Relaxed structures: P-3m1 MgBr2(0001) on Fd-3m Si(100)

6 cells of MgBr2(0001) on 5 of Si(100), with [11-20] along [011]; the film is strained by +0.4% and −3.4% in the plane and +1.2% along its normal. The learned potential PET-MAD placed the film on the substrate, for up to three pairs of terminations. DFT then relaxed up to 6 Å on each side of the interface, with the rest of the substrate held and the rest of the film rigid, and the same atoms of each slab alone.

The interface (36 Br, 10 H, 18 Mg and 85 Si atoms), relaxed in r2SCAN+rVV10:
149
Lattice="3.8403 0 0 0 19.2015 0 0 0 56" pbc="T T F"
H 1.923 1.659 7.062
H 1.923 5.5 7.062
H 1.923 9.34 7.062
H 1.923 13.18 7.062
H 1.923 17.021 7.062
H 1.915 3.691 8.212
H 1.915 7.531 8.212
H 1.915 11.371 8.212
H 1.915 15.211 8.212
H 1.915 19.052 8.212
Si 1.92 2.223 8.435
Si 1.92 6.063 8.435
Si 1.92 9.904 8.435
Si 1.92 13.744 8.435
Si 1.92 17.584 8.435
Si 3.839 1.895 9.727
Si 3.839 5.736 9.727
Si 3.839 9.576 9.727
Si 3.839 13.416 9.727
Si 3.839 17.257 9.727
Si 0 3.818 11.083
Si 0 7.658 11.083
Si 0 11.498 11.083
Si 0 15.339 11.083
Si 0 19.179 11.083
Si 1.92 0.002 12.439
Si 1.92 3.842 12.439
Si 1.92 7.683 12.439
Si 1.92 11.523 12.439
Si 1.92 15.363 12.439
Si 1.92 1.92 13.794
Si 1.92 5.76 13.794
Si 1.92 9.601 13.794
Si 1.92 13.441 13.794
Si 1.92 17.281 13.794
Si 0 1.92 15.151
Si 0 5.76 15.151
Si 0 9.601 15.151
Si 0 13.441 15.151
Si 0 17.281 15.151
Si 0 0 16.509
Si 0 3.84 16.509
Si 0 7.681 16.509
Si 0 11.521 16.509
Si 0 15.361 16.509
Si 1.92 0 17.867
Si 1.92 3.84 17.867
Si 1.92 7.681 17.867
Si 1.92 11.521 17.867
Si 1.92 15.361 17.867
Si 1.92 1.92 19.225
Si 1.92 5.76 19.225
Si 1.92 9.601 19.225
Si 1.92 13.441 19.225
Si 1.92 17.281 19.225
Si 0 1.92 20.582
Si 0 5.76 20.582
Si 0 9.601 20.582
Si 0 13.441 20.582
Si 0 17.281 20.582
Si 0 0 21.94
Si 0 3.84 21.94
Si 0 7.681 21.94
Si 0 11.521 21.94
Si 0 15.361 21.94
Si 1.92 0 23.298
Si 1.92 3.84 23.298
Si 1.92 7.681 23.298
Si 1.92 11.521 23.298
Si 1.92 15.361 23.298
Si 1.92 1.92 24.656
Si 1.92 5.76 24.656
Si 1.92 9.601 24.656
Si 1.92 13.441 24.656
Si 1.92 17.281 24.656
Si 0.001 1.921 26.019
Si 3.837 5.756 26.018
Si 3.84 9.605 26.028
Si 0 13.435 26.028
Si 3.837 17.285 26.018
Si 0 0.003 27.38
Si 0.001 3.838 27.381
Si 3.834 7.674 27.375
Si 0.004 11.52 27.404
Si 3.834 15.367 27.374
Si 1.922 0.004 28.766
Si 1.923 3.838 28.767
Si 1.91 7.67 28.757
Si 1.937 11.519 28.797
Si 1.91 15.371 28.755
Si 1.335 1.921 30.008
Si 2.453 5.762 30.025
Si 1.385 9.586 30.018
Si 1.382 13.453 30.012
Si 2.451 17.28 30.021
Br 2.804 8.297 33.227
Br 0.88 11.521 33.216
Br 2.802 14.749 33.222
Br 2.8 1.917 33.314
Br 0.888 5.087 33.286
Br 0.887 17.952 33.281
Mg 2.799 10.46 34.733
Mg 0.883 13.669 34.73
Mg 0.885 0.866 34.836
Mg 2.8 4.063 34.825
Mg 0.885 7.26 34.763
Mg 2.802 16.87 34.78
Br 2.805 6.225 36.306
Br 0.88 9.415 36.265
Br 2.802 12.609 36.252
Br 0.881 15.796 36.284
Br 2.806 18.996 36.339
Br 0.879 3.012 36.35
Br 2.8 1.997 39.579
Br 0.88 5.197 39.579
Br 2.8 8.397 39.579
Br 0.88 11.597 39.579
Br 2.8 14.798 39.579
Br 0.88 17.998 39.579
Mg 0.881 0.939 41.098
Mg 2.801 4.139 41.098
Mg 0.881 7.339 41.098
Mg 2.801 10.539 41.098
Mg 0.881 13.74 41.098
Mg 2.801 16.94 41.098
Br 0.882 3.079 42.618
Br 2.802 6.279 42.618
Br 0.882 9.479 42.618
Br 2.802 12.68 42.618
Br 0.882 15.88 42.618
Br 2.802 19.08 42.618
Br 2.796 2.025 45.928
Br 0.876 5.225 45.928
Br 2.796 8.425 45.928
Br 0.876 11.625 45.928
Br 2.796 14.826 45.928
Br 0.876 18.026 45.928
Mg 0.875 0.972 47.445
Mg 2.795 4.172 47.445
Mg 0.875 7.372 47.445
Mg 2.795 10.573 47.445
Mg 0.875 13.773 47.445
Mg 2.795 16.973 47.445
Br 0.877 3.116 48.97
Br 2.798 6.317 48.97
Br 0.877 9.517 48.97
Br 2.798 12.717 48.97
Br 0.877 15.917 48.97
Br 2.798 19.118 48.97

The strained slab of P-3m1 MgBr2(0001) alone (36 Br and 18 Mg atoms), relaxed in r2SCAN+rVV10:
54
Lattice="3.8403 0 0 0 19.2015 0 0 0 28.8" pbc="T T F"
Br 2.794 1.953 6.537
Br 0.874 5.152 6.536
Br 2.795 8.353 6.536
Br 0.875 11.551 6.536
Br 2.794 14.751 6.537
Br 0.874 17.952 6.537
Mg 0.872 0.898 8.061
Mg 2.793 4.1 8.06
Mg 0.873 7.3 8.06
Mg 2.795 10.499 8.062
Mg 0.872 13.697 8.062
Mg 2.792 16.898 8.061
Br 0.873 3.042 9.577
Br 2.795 6.243 9.578
Br 0.876 9.442 9.578
Br 2.794 12.641 9.58
Br 0.874 15.841 9.579
Br 2.794 19.041 9.578
Br 2.794 2.014 12.873
Br 0.874 5.214 12.873
Br 2.794 8.414 12.873
Br 0.874 11.614 12.873
Br 2.794 14.815 12.873
Br 0.874 18.015 12.873
Mg 0.875 0.955 14.393
Mg 2.795 4.156 14.393
Mg 0.875 7.356 14.393
Mg 2.795 10.556 14.393
Mg 0.875 13.757 14.393
Mg 2.795 16.957 14.393
Br 0.875 3.096 15.913
Br 2.795 6.296 15.913
Br 0.875 9.496 15.913
Br 2.795 12.696 15.913
Br 0.875 15.897 15.913
Br 2.795 19.097 15.913
Br 2.789 2.041 19.222
Br 0.869 5.242 19.222
Br 2.789 8.442 19.222
Br 0.869 11.642 19.222
Br 2.789 14.842 19.222
Br 0.869 18.043 19.222
Mg 0.868 0.989 20.74
Mg 2.788 4.189 20.74
Mg 0.868 7.389 20.74
Mg 2.788 10.59 20.74
Mg 0.868 13.79 20.74
Mg 2.788 16.99 20.74
Br 0.871 3.133 22.264
Br 2.791 6.333 22.264
Br 0.871 9.534 22.264
Br 2.791 12.734 22.264
Br 0.871 15.934 22.264
Br 2.791 19.134 22.264
